Relaxed structures from a DFT study of these cases:
- Hf in place of one Al atom in the top plane of the Al-terminated Al3Ti(110) surface
- Hf in place of one Al atom 1.1 Å below the Al-terminated Al3Ti(110) surface
- Hf in place of one Al atom 4.0 Å below the Al-terminated Al3Ti(110) surface
- Hf in place of one Al atom 5.4 Å below the Al-terminated Al3Ti(110) surface

They can include metastable forms, forms that only their symmetry keeps from distorting, and reference structures, such as a clean host or a free molecule. Many lattices were held, and may come from another functional. Learned potentials proposed many of the starting structures, and made any amorphous part.

A slab (41 Al, 1 Hf and 12 Ti atoms), relaxed in rev-vdW-DF2 with the first 18 atoms held:
54
Lattice="9.1961 0 0 -4.0263 7.6053 0 0 0 24.3" pbc="T T F"
Al 4.598 0 5.5
Al 6.992 1.268 5.5
Al 0.191 2.535 5.5
Al 2.585 3.803 5.5
Al 4.979 5.07 5.5
Al -1.823 6.338 5.5
Ti 0 0 6.854
Al 2.394 1.268 6.854
Ti 4.789 2.535 6.854
Al -2.013 3.803 6.854
Ti 0.381 5.07 6.854
Al 2.776 6.338 6.854
Al 4.598 0 8.209
Al 6.992 1.268 8.209
Al 0.191 2.535 8.209
Al 2.585 3.803 8.209
Al 4.979 5.07 8.209
Al -1.823 6.338 8.209
Al -0.001 0.001 9.566
Ti 2.395 1.268 9.637
Al 4.79 2.534 9.566
Ti -2.012 3.801 9.632
Al 0.382 5.07 9.566
Ti 2.775 6.34 9.632
Al 4.599 0 10.936
Al 0.19 2.535 10.936
Al 2.583 3.805 10.933
Al 4.98 5.07 10.931
Al -1.82 6.335 10.932
Al 6.993 1.268 10.957
Al 2.394 1.267 12.322
Ti 4.783 2.538 12.263
Al 7.188 3.785 12.32
Ti 0.381 5.07 12.271
Al 2.771 6.355 12.32
Ti -4.02 7.602 12.263
Al 2.587 3.808 13.626
Al 4.979 5.07 13.641
Al -1.826 6.332 13.625
Al 4.595 0.013 13.66
Al 6.992 1.267 13.696
Al 0.193 2.521 13.66
Ti 2.394 1.267 15.041
Ti 7.176 3.782 15.038
Ti 2.78 6.358 15.039
Al 4.773 2.526 15.15
Al 0.013 0.01 15.15
Al 0.38 5.07 15.154
Al 0.258 2.599 16.337
Al 2.597 3.83 16.277
Al 4.978 5.07 16.316
Al -1.837 6.311 16.276
Al 0.503 7.54 16.338
Hf 6.991 1.268 16.494

A slab (41 Al, 1 Hf and 12 Ti atoms), relaxed in rev-vdW-DF2 with the first 18 atoms held:
54
Lattice="9.1961 0 0 -4.0263 7.6053 0 0 0 24.3" pbc="T T F"
Al 4.598 0 5.5
Al 6.992 1.268 5.5
Al 0.191 2.535 5.5
Al 2.585 3.803 5.5
Al 4.979 5.07 5.5
Al -1.823 6.338 5.5
Ti 0 0 6.854
Al 2.394 1.268 6.854
Ti 4.789 2.535 6.854
Al -2.013 3.803 6.854
Ti 0.381 5.07 6.854
Al 2.776 6.338 6.854
Al 4.598 0 8.209
Al 6.992 1.268 8.209
Al 0.191 2.535 8.209
Al 2.585 3.803 8.209
Al 4.979 5.07 8.209
Al -1.823 6.338 8.209
Al 0.382 5.069 9.538
Ti 2.394 1.268 9.631
Al 4.791 2.536 9.577
Ti -2.008 3.805 9.639
Ti 2.771 6.335 9.639
Al 5.168 7.604 9.577
Al 4.597 0.01 10.933
Al 6.993 1.267 10.938
Al 0.191 2.526 10.934
Al 2.593 3.797 10.934
Al 4.98 5.07 10.938
Al -1.83 6.344 10.933
Ti 0.381 5.071 12.182
Ti 0.008 0.005 12.304
Al 2.395 1.268 12.333
Ti 4.781 2.531 12.304
Al 7.174 3.798 12.332
Al 2.784 6.342 12.332
Al 4.605 0.02 13.649
Al 0.183 2.516 13.649
Al 2.605 3.798 13.65
Al -1.844 6.344 13.649
Al 6.992 1.268 13.655
Al 4.979 5.071 13.655
Hf 0.38 5.071 15.047
Ti 2.394 1.268 15.064
Ti 7.132 3.777 15.072
Ti 2.825 6.365 15.072
Al 0.022 0.013 15.286
Al 4.764 2.523 15.284
Al 6.991 1.268 16.347
Al 0.16 2.538 16.345
Al 2.599 3.829 16.345
Al 4.978 5.071 16.347
Al -1.838 6.312 16.345
Al 0.601 7.603 16.345

A slab (41 Al, 1 Hf and 12 Ti atoms), relaxed in rev-vdW-DF2 with the first 18 atoms held:
54
Lattice="9.1961 0 0 -4.0263 7.6053 0 0 0 24.3" pbc="T T F"
Al 4.598 0 5.5
Al 6.992 1.268 5.5
Al 0.191 2.535 5.5
Al 2.585 3.803 5.5
Al 4.979 5.07 5.5
Al -1.823 6.338 5.5
Ti 0 0 6.854
Al 2.394 1.268 6.854
Ti 4.789 2.535 6.854
Al -2.013 3.803 6.854
Ti 0.381 5.07 6.854
Al 2.776 6.338 6.854
Al 4.598 0 8.209
Al 6.992 1.268 8.209
Al 0.191 2.535 8.209
Al 2.585 3.803 8.209
Al 4.979 5.07 8.209
Al -1.823 6.338 8.209
Al 0.007 0.003 9.573
Al 4.789 2.534 9.571
Al 0.374 5.066 9.573
Ti 2.776 6.338 9.557
Ti 2.402 1.271 9.662
Ti 7.176 3.799 9.662
Al 7.006 1.269 10.943
Al 0.191 2.535 10.94
Al 2.572 3.801 10.943
Al 4.988 5.08 10.943
Al -1.822 6.338 10.94
Al 0.564 7.595 10.943
Ti 0.08 0.042 12.29
Ti 4.789 2.535 12.291
Ti 0.302 5.028 12.29
Al 2.425 1.284 12.354
Al 7.153 3.787 12.353
Hf 2.776 6.338 12.367
Al 7.011 1.269 13.723
Al 0.191 2.536 13.672
Al 2.567 3.802 13.723
Al 4.991 5.085 13.723
Al -1.822 6.338 13.672
Al 0.562 7.591 13.723
Ti 2.395 1.268 15.06
Ti -2.012 3.803 15.06
Al 4.789 2.535 15.209
Al 0.392 5.075 15.246
Ti 2.776 6.338 15.25
Al 5.161 7.6 15.246
Al 0.192 2.535 16.333
Al -1.822 6.338 16.333
Al 4.571 0.031 16.388
Al 6.984 1.307 16.388
Al 2.595 3.763 16.388
Al 5.007 5.04 16.389

A slab (41 Al, 1 Hf and 12 Ti atoms), relaxed in rev-vdW-DF2 with the first 18 atoms held:
54
Lattice="9.1961 0 0 -4.0263 7.6053 0 0 0 24.3" pbc="T T F"
Al 4.598 0 5.5
Al 6.992 1.268 5.5
Al 0.191 2.535 5.5
Al 2.585 3.803 5.5
Al 4.979 5.07 5.5
Al -1.823 6.338 5.5
Ti 0 0 6.854
Al 2.394 1.268 6.854
Ti 4.789 2.535 6.854
Al -2.013 3.803 6.854
Ti 0.381 5.07 6.854
Al 2.776 6.338 6.854
Al 4.598 0 8.209
Al 6.992 1.268 8.209
Al 0.191 2.535 8.209
Al 2.585 3.803 8.209
Al 4.979 5.07 8.209
Al -1.823 6.338 8.209
Ti 2.403 1.267 9.643
Al 4.789 2.534 9.577
Ti 7.175 3.804 9.643
Al 0.375 5.088 9.578
Ti 2.776 6.338 9.633
Al 5.176 7.589 9.579
Al 6.925 1.233 10.941
Al 2.654 3.84 10.94
Hf 0.192 2.536 11.03
Al 4.994 5.08 10.954
Al -1.822 6.337 10.953
Al 0.558 7.597 10.954
Ti 4.788 2.536 12.302
Ti 0.384 5.084 12.319
Al 2.775 6.338 12.345
Ti 5.167 7.593 12.319
Al 2.424 1.221 12.373
Al 7.154 3.848 12.373
Al 7.002 1.289 13.647
Al 2.574 3.781 13.646
Al 4.957 5.082 13.681
Al -1.823 6.338 13.685
Al 0.593 7.595 13.681
Al 0.19 2.536 13.815
Ti 2.409 1.255 15.1
Ti 7.167 3.817 15.1
Ti 2.775 6.339 15.064
Al 4.788 2.536 15.23
Al 0.005 0.001 15.262
Al 0.375 5.07 15.262
Al 4.612 -0.001 16.333
Al 7.003 1.27 16.317
Al 2.574 3.802 16.317
Al 4.965 5.073 16.332
Al -1.823 6.339 16.34
Al 0.19 2.536 16.415
